Relaxed crystal structures

MgCu2 (Fd-3m), relaxed in r2SCAN+rVV10:
{"group": "Fd-3m", "origin": 2, "cell": {"a": 6.934}, "sites": [["Mg", "8a", 0.125, 0.125, 0.125], ["Cu", "16d", 0.5, 0.5, 0.5]]}

MgAu2 (Pnma), relaxed in r2SCAN+rVV10:
{"group": "Pnma", "cell": {"a": 5.712, "b": 4.182, "c": 8.59}, "sites": [["Mg", "4c", 0.1528, 0.25, 0.0963], ["Au", "4c", 0.1031, 0.25, 0.7631], ["Au", "4c", 0.1501, 0.25, 0.4257]]}

MgCu2 (Cmcm), relaxed in r2SCAN+rVV10:
{"group": "Cmcm", "cell": {"a": 3.673, "b": 11.461, "c": 3.849}, "sites": [["Mg", "4c", 0, 0.092, 0.25], ["Cu", "4c", 0, 0.4101, 0.25], ["Cu", "4c", 0, 0.7522, 0.25]]}

MgIr2 (Cmcm), relaxed in r2SCAN+rVV10:
{"group": "Cmcm", "cell": {"a": 3.828, "b": 11.739, "c": 3.886}, "sites": [["Mg", "4c", 0, 0.0867, 0.25], ["Ir", "4c", 0, 0.4162, 0.25], ["Ir", "4c", 0, 0.7557, 0.25]]}
